Relaxed structures: RuAl(110) on YF3(111) (β-YF3 structure)

The metal film is strained to fit the substrate, and the learned potential PET-MAD placed it. DFT then relaxed the substrate's upper half and the film's two nearest planes, with the rest of the film rigid.

The substrate's slab alone (72 F and 24 Y atoms), relaxed in r2SCAN+rVV10:
96
Lattice="-5.2555 7.7232 0 -10.1588 -7.7232 0 0 0 28.4071" pbc="T T F"
F -11.146 -0.928 5.5
F -3.439 -0.928 5.5
F -9.105 -6.395 5.818
F -6.653 1.328 5.818
F -11.129 -4.061 6.091
F -13.343 -2.385 6.112
F -5.636 -2.385 6.112
F -8.677 3.662 6.091
Y -13.104 -0.273 6.529
Y -5.397 -0.273 6.529
F -11.274 1.261 6.56
F -3.567 1.261 6.56
F -7.544 -4.262 6.693
F -5.092 3.461 6.693
Y -9.705 -0.399 7.004
Y -1.998 -0.399 7.004
Y -10.638 3.373 7.166
Y -2.931 3.373 7.166
F -7.478 -0.768 7.369
F -8.939 1.601 7.388
F -1.232 1.601 7.388
F -5.026 6.955 7.369
Y -9.539 -4.764 7.475
Y -7.087 2.959 7.475
F -9.298 -2.45 7.773
F -6.847 5.274 7.773
F -11.646 -0.984 8.098
F -3.939 -0.984 8.098
F -13.403 1.221 8.188
F -5.696 1.221 8.188
F -11.407 -3.741 8.595
F -8.955 3.982 8.595
F -6.049 -2.798 8.676
F -3.597 4.926 8.676
F -9.341 -0.24 9.17
F -1.634 -0.24 9.17
F -10.995 2.166 9.217
F -3.288 2.166 9.217
F -8.197 -4.175 9.325
F -5.745 3.548 9.325
Y -7.916 -1.936 9.659
Y -5.464 5.787 9.659
F -10.079 -5.865 9.787
F -7.628 1.859 9.787
F -13.772 -0.612 9.885
F -6.065 -0.612 9.885
Y -12.077 -2.146 10.059
Y -4.37 -2.146 10.059
Y -13.149 1.579 10.375
Y -5.442 1.579 10.375
F -9.881 -2.406 10.629
F -11.444 0.038 10.596
F -3.737 0.038 10.596
F -7.43 5.317 10.629
Y -9.588 1.395 10.816
Y -1.881 1.395 10.816
F -11.743 -4.125 11.156
F -9.292 3.598 11.156
F -6.513 -2.778 11.255
F -8.176 -0.336 11.299
F -0.469 -0.336 11.299
F -4.062 4.945 11.255
F -11.471 2.236 11.784
F -3.764 2.236 11.784
F -8.577 -4.555 11.873
F -6.126 3.168 11.873
F -11.803 -1.816 12.283
F -4.096 -1.816 12.283
F -13.577 0.418 12.361
F -5.87 0.418 12.361
F -10.672 -5.844 12.712
F -8.221 1.879 12.712
Y -10.432 -3.54 13.036
Y -7.981 4.183 13.036
F -8.586 -2.186 13.073
F -10.035 0.195 13.118
F -2.328 0.195 13.118
F -6.135 5.537 13.073
Y -6.887 -3.958 13.304
Y -4.436 3.765 13.304
Y -7.808 -0.182 13.453
Y -5.356 7.541 13.453
F -12.433 -4.046 13.788
F -9.981 3.678 13.788
F -13.95 -1.842 13.887
F -6.243 -1.842 13.887
Y -12.12 -0.302 13.922
Y -4.413 -0.302 13.922
F -8.836 -4.238 14.4
F -11.884 1.807 14.356
F -4.177 1.807 14.356
F -6.385 3.485 14.4
F -10.876 -1.908 14.663
F -3.168 -1.908 14.663
F -14.076 0.343 14.961
F -6.369 0.343 14.961

The strained film alone (36 Al and 36 Ru atoms), relaxed in r2SCAN+rVV10:
72
Lattice="-5.2555 7.7232 0 -10.1588 -7.7232 0 0 0 28.4071" pbc="T T F"
Al -10.646 -6.509 17.082
Ru -11.542 -3.935 17.066
Al -8.972 -3.935 17.082
Ru -6.403 -3.935 17.066
Al -12.437 -1.361 17.082
Ru -9.868 -1.36 17.066
Al -7.299 -1.361 17.082
Ru -4.73 -1.36 17.066
Al -2.161 -1.361 17.082
Ru -13.333 1.214 17.066
Al -10.763 1.214 17.082
Ru -8.194 1.214 17.066
Al -5.625 1.214 17.082
Ru -3.056 1.214 17.066
Al -9.09 3.788 17.082
Ru -6.521 3.788 17.066
Al -3.952 3.788 17.082
Ru -4.847 6.363 17.066
Ru -9.809 -5.222 19.118
Al -7.24 -5.222 19.111
Ru -13.273 -2.648 19.118
Al -10.704 -2.648 19.111
Ru -8.135 -2.648 19.118
Al -5.566 -2.648 19.111
Al -14.169 -0.074 19.111
Ru -11.6 -0.073 19.118
Al -9.031 -0.074 19.111
Ru -6.462 -0.073 19.118
Al -3.893 -0.074 19.111
Ru -1.324 -0.073 19.118
Ru -9.926 2.501 19.118
Al -7.357 2.501 19.111
Ru -4.788 2.501 19.118
Al -2.219 2.501 19.111
Ru -8.253 5.075 19.118
Al -5.684 5.075 19.111
Al -10.646 -6.51 21.162
Ru -11.542 -3.935 21.163
Al -8.972 -3.935 21.162
Ru -6.403 -3.935 21.163
Al -12.437 -1.361 21.162
Ru -9.868 -1.361 21.163
Al -7.299 -1.361 21.162
Ru -4.73 -1.361 21.163
Al -2.161 -1.361 21.162
Ru -13.333 1.214 21.163
Al -10.763 1.214 21.162
Ru -8.194 1.214 21.163
Al -5.625 1.214 21.162
Ru -3.056 1.214 21.163
Al -9.09 3.788 21.162
Ru -6.521 3.788 21.163
Al -3.952 3.788 21.162
Ru -4.847 6.362 21.163
Ru -9.809 -5.222 23.268
Al -7.24 -5.222 23.268
Ru -13.274 -2.648 23.268
Al -10.705 -2.648 23.268
Ru -8.136 -2.648 23.268
Al -5.567 -2.648 23.268
Al -14.169 -0.074 23.268
Ru -11.6 -0.074 23.268
Al -9.031 -0.074 23.268
Ru -6.462 -0.074 23.268
Al -3.893 -0.074 23.268
Ru -1.324 -0.074 23.268
Ru -9.927 2.501 23.268
Al -7.358 2.501 23.268
Ru -4.789 2.501 23.268
Al -2.22 2.501 23.268
Ru -8.253 5.075 23.268
Al -5.684 5.075 23.268
